Relaxed structures: R-3m RbLuO2(0001) on P63/mmc BN(0001)

4 cells of RbLuO2(0001) on 7 of BN(0001), with [11-20] along [5-4-10]; the film is strained by −1.7% and −1.7% in the plane and +0.7% along its normal. The learned potential PET-MAD placed the film on the substrate, for up to three pairs of terminations. DFT then relaxed up to 6 Å on each side of the interface, with the rest of the substrate held and the rest of the film rigid, and the same atoms of each slab alone.

The strained slab of R-3m RbLuO2(0001) alone (12 Lu, 24 O and 12 Rb atoms), relaxed in r2SCAN+rVV10:
48
Lattice="-1.2511 6.5011 0 -5.0046 -4.3341 0 0 0 33.6" pbc="T T F"
Rb -2.77 -0.081 7.355
Rb -3.396 3.17 7.355
O -4.492 -0.41 9.242
O -2.095 1.736 9.153
O -5.117 2.84 9.242
O -2.72 4.987 9.153
Lu -0.769 0.306 10.25
Lu -1.395 3.557 10.25
Lu -3.299 -1.866 10.374
Lu -3.925 1.384 10.374
O -5.195 -2.231 11.42
O -5.821 1.019 11.42
O -2.634 -0.053 11.462
O -3.259 3.198 11.462
Rb -4.538 -0.42 13.555
Rb -2.035 1.747 13.555
Rb -5.163 2.831 13.555
Rb -2.661 4.998 13.555
O -3.287 -1.864 15.671
O -0.784 0.303 15.671
O -3.912 1.387 15.671
O -1.41 3.554 15.671
Lu -5.163 -2.226 16.802
Lu -2.661 -0.059 16.802
Lu -5.789 1.025 16.802
Lu -3.287 3.192 16.802
O -4.538 -0.419 17.934
O -2.036 1.748 17.934
O -5.164 2.831 17.934
O -2.662 4.998 17.934
Rb -3.287 -1.864 20.048
Rb -0.784 0.303 20.048
Rb -3.912 1.386 20.048
Rb -1.41 3.553 20.048
O -5.141 -2.223 22.137
O -2.685 -0.065 22.104
O -5.767 1.027 22.137
O -3.31 3.186 22.104
Lu -2.026 1.747 23.247
Lu -2.652 4.997 23.247
Lu -4.553 -0.426 23.345
Lu -5.179 2.825 23.345
O -3.237 -1.856 24.444
O -0.829 0.293 24.373
O -3.863 1.394 24.444
O -1.455 3.543 24.373
Rb -2.579 -0.045 26.336
Rb -3.205 3.206 26.336
